Relaxed structures: P2/c GdTaO4(010) on P63/m PrBr3(10-10)

4 cells of GdTaO4(010) on 3 of PrBr3(10-10), with [10-1] along [1-210]; the film is strained by +2.0% and −4.7% in the plane and +1.0% along its normal. The learned potential PET-MAD placed the film on the substrate, for up to three pairs of terminations. DFT then relaxed up to 6 Å on each side of the interface, with the rest of the substrate held and the rest of the film rigid, and the same atoms of each slab alone.

The interface (54 Br, 32 Gd, 128 O, 18 Pr and 32 Ta atoms), relaxed in r2SCAN+rVV10:
264
Lattice="0 7.9343 0 -13.3248 0 0 0 0 56" pbc="T T F"
Br -12.211 4.937 7.018
Br -7.769 4.937 7.018
Br -3.328 4.937 7.018
Br -12.209 1.821 8.511
Br -7.768 1.821 8.511
Br -3.326 1.821 8.511
Pr -9.987 3.993 8.823
Pr -5.546 3.993 8.823
Pr -1.104 3.993 8.823
Br -9.991 7.062 9.142
Br -5.549 7.062 9.142
Br -1.107 7.062 9.142
Br -12.212 4.796 10.803
Br -7.77 4.796 10.803
Br -3.329 4.796 10.803
Pr -12.215 7.913 11.104
Pr -7.773 7.913 11.104
Pr -3.332 7.913 11.104
Br -9.995 2.075 11.343
Br -5.553 2.075 11.343
Br -1.112 2.075 11.343
Br -9.994 6.673 12.838
Br -5.552 6.673 12.838
Br -1.11 6.673 12.838
Br -12.214 1.261 14.02
Br -7.773 1.261 14.02
Br -3.331 1.261 14.02
Br -12.214 5.832 15.477
Br -7.773 5.832 15.477
Br -3.331 5.832 15.477
Pr -9.994 0 15.719
Pr -5.552 0 15.719
Pr -1.11 0 15.719
Br -9.994 3.126 16.068
Br -5.552 3.126 16.068
Br -1.11 3.126 16.068
Br -12.214 0.841 17.661
Br -7.773 0.841 17.661
Br -3.331 0.841 17.661
Pr -12.214 3.967 18.01
Pr -7.773 3.967 18.01
Pr -3.331 3.967 18.01
Br -9.994 6.069 18.252
Br -5.552 6.069 18.252
Br -1.11 6.069 18.252
Br -9.994 2.706 19.709
Br -5.552 2.706 19.709
Br -1.11 2.706 19.709
Br -12.214 5.228 20.891
Br -7.773 5.228 20.891
Br -3.331 5.228 20.891
Br -12.278 1.851 22.297
Br -7.707 1.851 22.313
Pr -9.989 3.9 22.504
Br -3.329 1.968 22.713
Pr -5.522 4.038 22.66
Pr -1.142 4.039 22.653
Br -9.98 7.1 22.732
Br -5.467 7.091 23.067
Br -1.206 7.097 23.064
Br -12.152 4.731 24.381
Br -7.83 4.739 24.404
Pr -12.125 7.868 24.676
Pr -7.857 7.862 24.714
Br -3.321 4.893 24.835
Br -9.991 2.033 25.159
Br -5.761 2.075 25.355
Br -0.895 2.075 25.372
Pr -3.325 0.251 25.752
Br -10.013 6.384 26.334
Br -0.587 6.562 26.541
Br -5.992 6.565 26.553
O -2.09 0.628 27.887
O -11.414 0.734 27.869
O -8.567 0.663 27.851
O -4.583 0.735 27.904
O -11.952 4.158 27.899
O -8.005 4.261 27.888
O -5.212 4.034 28.001
O -1.43 4.099 27.985
Gd -6.635 0.435 28.83
Gd -0.02 0.434 28.829
Gd -9.982 4.457 28.786
Gd -3.324 4.404 28.945
Ta -9.992 0.521 29.024
Ta -13.311 4.338 29.089
Ta -6.649 4.349 29.095
Ta -3.335 0.533 29.276
O -10.003 6.547 29.729
O -9.972 2.351 29.803
O -13.32 6.27 29.77
O -6.62 6.276 29.779
O -3.337 6.533 29.783
O -6.66 2.505 29.865
O -0.004 2.508 29.877
O -3.333 2.373 29.967
O -11.606 0.343 30.552
O -4.962 0.345 30.601
O -8.385 0.557 30.569
O -1.701 0.576 30.61
O -8.259 4.302 30.598
O -11.689 4.533 30.584
O -1.587 4.306 30.684
O -5.047 4.536 30.665
Ta -8.325 2.426 31.245
Ta -11.647 6.407 31.208
Ta -1.644 2.462 31.333
Ta -5.005 6.39 31.274
Gd -8.329 6.404 31.639
Gd -11.64 2.431 31.661
Gd -5.012 2.456 31.727
Gd -1.633 6.395 31.685
O -7.036 2.022 32.529
O -9.625 2.841 32.509
O -10.345 6.012 32.472
O -3.676 6.022 32.513
O -12.94 6.812 32.486
O -6.307 6.794 32.516
O -0.333 2.039 32.563
O -2.96 2.824 32.588
O -8.666 0.036 33.441
O -2.003 0.036 33.441
O -11.305 0.876 33.444
O -4.642 0.876 33.444
O -11.997 4.003 33.441
O -5.334 4.003 33.441
O -7.973 4.843 33.444
O -1.311 4.843 33.444
Gd -13.316 0.454 34.289
Gd -6.654 0.454 34.289
Gd -9.985 4.421 34.289
Gd -3.322 4.421 34.289
Ta -9.985 0.455 34.698
Ta -3.322 0.455 34.698
Ta -13.316 4.422 34.698
Ta -6.654 4.422 34.698
O -9.957 2.327 35.4
O -3.295 2.327 35.4
O -6.685 2.55 35.397
O -0.023 2.55 35.397
O -13.288 6.294 35.4
O -6.626 6.294 35.4
O -10.016 6.518 35.397
O -3.354 6.518 35.397
O -11.62 0.342 36.082
O -4.958 0.342 36.082
O -8.351 0.568 36.082
O -1.689 0.568 36.082
O -8.289 4.309 36.082
O -1.626 4.309 36.082
O -11.682 4.535 36.082
O -5.02 4.535 36.082
Ta -8.32 2.438 36.784
Ta -1.658 2.438 36.784
Ta -11.651 6.405 36.784
Ta -4.989 6.405 36.784
Gd -11.652 2.438 37.192
Gd -4.989 2.438 37.192
Gd -8.321 6.405 37.192
Gd -1.658 6.405 37.192
O -7 2.018 38.038
O -0.338 2.018 38.038
O -9.64 2.859 38.038
O -2.978 2.859 38.038
O -10.331 5.985 38.038
O -3.669 5.985 38.038
O -12.971 6.826 38.038
O -6.309 6.826 38.038
O -8.666 0.036 38.956
O -2.003 0.036 38.956
O -11.305 0.876 38.958
O -4.642 0.876 38.958
O -11.997 4.003 38.956
O -5.334 4.003 38.956
O -7.973 4.843 38.958
O -1.311 4.843 38.958
Gd -13.316 0.454 39.803
Gd -6.654 0.454 39.803
Gd -9.985 4.421 39.803
Gd -3.322 4.421 39.803
Ta -9.985 0.455 40.213
Ta -3.322 0.455 40.213
Ta -13.316 4.422 40.213
Ta -6.654 4.422 40.213
O -9.957 2.327 40.914
O -3.295 2.327 40.914
O -6.685 2.55 40.911
O -0.023 2.55 40.911
O -13.288 6.294 40.914
O -6.626 6.294 40.914
O -10.016 6.518 40.911
O -3.354 6.518 40.911
O -11.62 0.342 41.597
O -4.958 0.342 41.597
O -8.351 0.568 41.596
O -1.689 0.568 41.596
O -8.289 4.309 41.597
O -1.626 4.309 41.597
O -11.682 4.535 41.596
O -5.02 4.535 41.596
Ta -8.32 2.438 42.298
Ta -1.658 2.438 42.298
Ta -11.651 6.405 42.298
Ta -4.989 6.405 42.298
Gd -11.652 2.438 42.706
Gd -4.989 2.438 42.706
Gd -8.321 6.405 42.706
Gd -1.658 6.405 42.706
O -7 2.018 43.553
O -0.338 2.018 43.553
O -9.64 2.859 43.552
O -2.978 2.859 43.552
O -10.331 5.985 43.553
O -3.669 5.985 43.553
O -12.971 6.826 43.552
O -6.309 6.826 43.552
O -8.661 0.057 44.444
O -1.998 0.057 44.444
O -11.311 0.852 44.443
O -4.648 0.852 44.443
O -11.992 4.024 44.444
O -5.329 4.024 44.444
O -7.979 4.819 44.443
O -1.317 4.819 44.443
Gd -13.316 0.454 45.287
Gd -6.654 0.454 45.287
Gd -9.985 4.421 45.287
Gd -3.322 4.421 45.287
Ta -9.987 0.454 45.682
Ta -3.324 0.454 45.682
Ta -13.318 4.421 45.682
Ta -6.655 4.421 45.682
O -9.935 2.325 46.327
O -3.273 2.325 46.327
O -6.713 2.552 46.325
O -0.05 2.552 46.325
O -13.266 6.292 46.327
O -6.604 6.292 46.327
O -10.044 6.519 46.325
O -3.382 6.519 46.325
O -11.643 0.349 47.152
O -4.981 0.349 47.152
O -8.336 0.561 47.156
O -1.673 0.561 47.156
O -8.312 4.316 47.152
O -1.65 4.316 47.152
O -11.667 4.528 47.156
O -5.004 4.528 47.156
Ta -8.325 2.439 47.867
Ta -1.663 2.439 47.867
Ta -11.656 6.406 47.867
Ta -4.994 6.406 47.867
Gd -11.655 2.438 48.02
Gd -4.993 2.438 48.02
Gd -8.324 6.406 48.02
Gd -1.662 6.406 48.02
O -6.908 2.382 49.03
O -0.245 2.382 49.03
O -9.742 2.494 49.03
O -3.08 2.494 49.03
O -10.239 6.349 49.03
O -3.577 6.349 49.03
O -13.073 6.461 49.03
O -6.411 6.461 49.03

The strained slab of P2/c GdTaO4(010) alone (32 Gd, 128 O and 32 Ta atoms), relaxed in r2SCAN+rVV10:
192
Lattice="0 7.9343 0 -13.3248 0 0 0 0 34.56" pbc="T T F"
O -8.585 0.388 6.686
O -1.923 0.388 6.686
O -11.374 0.504 6.686
O -4.712 0.504 6.686
O -11.917 4.355 6.686
O -5.254 4.355 6.686
O -8.043 4.471 6.686
O -1.381 4.471 6.686
Gd -13.311 0.446 7.674
Gd -6.649 0.446 7.674
Gd -9.98 4.413 7.674
Gd -3.317 4.413 7.674
Ta -9.98 0.446 7.868
Ta -3.317 0.446 7.868
Ta -13.311 4.413 7.868
Ta -6.649 4.413 7.868
O -9.962 2.326 8.579
O -3.3 2.327 8.579
O -6.666 2.533 8.579
O -0.003 2.532 8.579
O -13.294 6.294 8.579
O -6.631 6.294 8.579
O -9.997 6.5 8.579
O -3.335 6.5 8.579
O -11.586 0.332 9.406
O -4.924 0.332 9.406
O -8.373 0.56 9.406
O -1.71 0.56 9.406
O -8.255 4.299 9.406
O -1.593 4.299 9.406
O -11.704 4.527 9.406
O -5.041 4.527 9.406
Ta -8.314 2.429 10.05
Ta -1.651 2.429 10.05
Ta -11.645 6.396 10.05
Ta -4.982 6.397 10.05
Gd -11.645 2.43 10.453
Gd -4.982 2.43 10.453
Gd -8.314 6.397 10.453
Gd -1.651 6.397 10.453
O -7.004 2.036 11.302
O -0.341 2.036 11.302
O -9.623 2.823 11.302
O -2.961 2.823 11.302
O -10.335 6.003 11.302
O -3.673 6.003 11.302
O -12.954 6.79 11.302
O -6.292 6.79 11.302
O -8.66 0.028 12.224
O -1.997 0.028 12.224
O -11.299 0.867 12.226
O -4.636 0.867 12.226
O -11.991 3.995 12.224
O -5.328 3.995 12.224
O -7.968 4.834 12.226
O -1.305 4.834 12.226
Gd -13.31 0.445 13.072
Gd -6.648 0.445 13.072
Gd -9.979 4.412 13.072
Gd -3.316 4.412 13.072
Ta -9.979 0.446 13.481
Ta -3.316 0.446 13.481
Ta -13.31 4.413 13.481
Ta -6.648 4.413 13.481
O -9.951 2.318 14.182
O -3.289 2.318 14.182
O -6.679 2.541 14.179
O -0.017 2.541 14.179
O -13.282 6.285 14.182
O -6.62 6.285 14.182
O -10.01 6.509 14.179
O -3.348 6.509 14.179
O -11.614 0.333 14.865
O -4.952 0.333 14.865
O -8.345 0.559 14.864
O -1.683 0.559 14.864
O -8.283 4.3 14.865
O -1.62 4.3 14.865
O -11.676 4.526 14.864
O -5.014 4.526 14.864
Ta -8.314 2.429 15.566
Ta -1.652 2.429 15.566
Ta -11.645 6.396 15.566
Ta -4.983 6.396 15.566
Gd -11.646 2.429 15.974
Gd -4.983 2.429 15.974
Gd -8.315 6.396 15.974
Gd -1.652 6.396 15.974
O -6.994 2.009 16.821
O -0.332 2.009 16.821
O -9.634 2.85 16.82
O -2.972 2.85 16.82
O -10.325 5.976 16.821
O -3.663 5.976 16.821
O -12.965 6.817 16.82
O -6.303 6.817 16.82
O -8.66 0.028 17.738
O -1.997 0.028 17.738
O -11.299 0.867 17.741
O -4.636 0.867 17.741
O -11.991 3.995 17.738
O -5.328 3.995 17.738
O -7.968 4.834 17.741
O -1.305 4.834 17.741
Gd -13.31 0.445 18.586
Gd -6.648 0.445 18.586
Gd -9.979 4.412 18.586
Gd -3.316 4.412 18.586
Ta -9.979 0.446 18.995
Ta -3.316 0.446 18.995
Ta -13.31 4.413 18.995
Ta -6.648 4.413 18.995
O -9.951 2.318 19.696
O -3.289 2.318 19.696
O -6.679 2.541 19.694
O -0.017 2.541 19.694
O -13.282 6.285 19.696
O -6.62 6.285 19.696
O -10.01 6.509 19.694
O -3.348 6.509 19.694
O -11.614 0.333 20.379
O -4.952 0.333 20.379
O -8.345 0.559 20.379
O -1.683 0.559 20.379
O -8.283 4.3 20.379
O -1.62 4.3 20.379
O -11.676 4.526 20.379
O -5.014 4.526 20.379
Ta -8.314 2.429 21.08
Ta -1.652 2.429 21.08
Ta -11.645 6.396 21.08
Ta -4.983 6.396 21.08
Gd -11.646 2.429 21.489
Gd -4.983 2.429 21.489
Gd -8.315 6.396 21.489
Gd -1.652 6.396 21.489
O -6.994 2.009 22.335
O -0.332 2.009 22.335
O -9.634 2.85 22.335
O -2.972 2.85 22.335
O -10.325 5.976 22.335
O -3.663 5.976 22.335
O -12.965 6.817 22.335
O -6.303 6.817 22.335
O -8.655 0.048 23.227
O -1.992 0.048 23.227
O -11.305 0.843 23.226
O -4.642 0.843 23.226
O -11.986 4.016 23.227
O -5.323 4.016 23.227
O -7.973 4.811 23.226
O -1.311 4.811 23.226
Gd -13.31 0.445 24.069
Gd -6.648 0.445 24.069
Gd -9.979 4.412 24.069
Gd -3.317 4.412 24.069
Ta -9.981 0.445 24.464
Ta -3.318 0.445 24.464
Ta -13.312 4.413 24.464
Ta -6.649 4.413 24.464
O -9.929 2.316 25.11
O -3.267 2.316 25.11
O -6.707 2.543 25.107
O -0.044 2.543 25.107
O -13.26 6.284 25.11
O -6.598 6.284 25.11
O -10.038 6.511 25.107
O -3.376 6.511 25.107
O -11.637 0.34 25.935
O -4.975 0.34 25.935
O -8.329 0.552 25.939
O -1.667 0.552 25.939
O -8.306 4.307 25.935
O -1.644 4.307 25.935
O -11.661 4.519 25.939
O -4.998 4.519 25.939
Ta -8.319 2.43 26.65
Ta -1.657 2.43 26.65
Ta -11.65 6.397 26.65
Ta -4.988 6.397 26.65
Gd -11.649 2.429 26.803
Gd -4.987 2.429 26.803
Gd -8.318 6.397 26.803
Gd -1.656 6.397 26.803
O -6.902 2.373 27.812
O -0.239 2.373 27.812
O -9.736 2.485 27.813
O -3.074 2.485 27.813
O -10.233 6.341 27.812
O -3.571 6.341 27.812
O -13.067 6.452 27.813
O -6.405 6.452 27.813
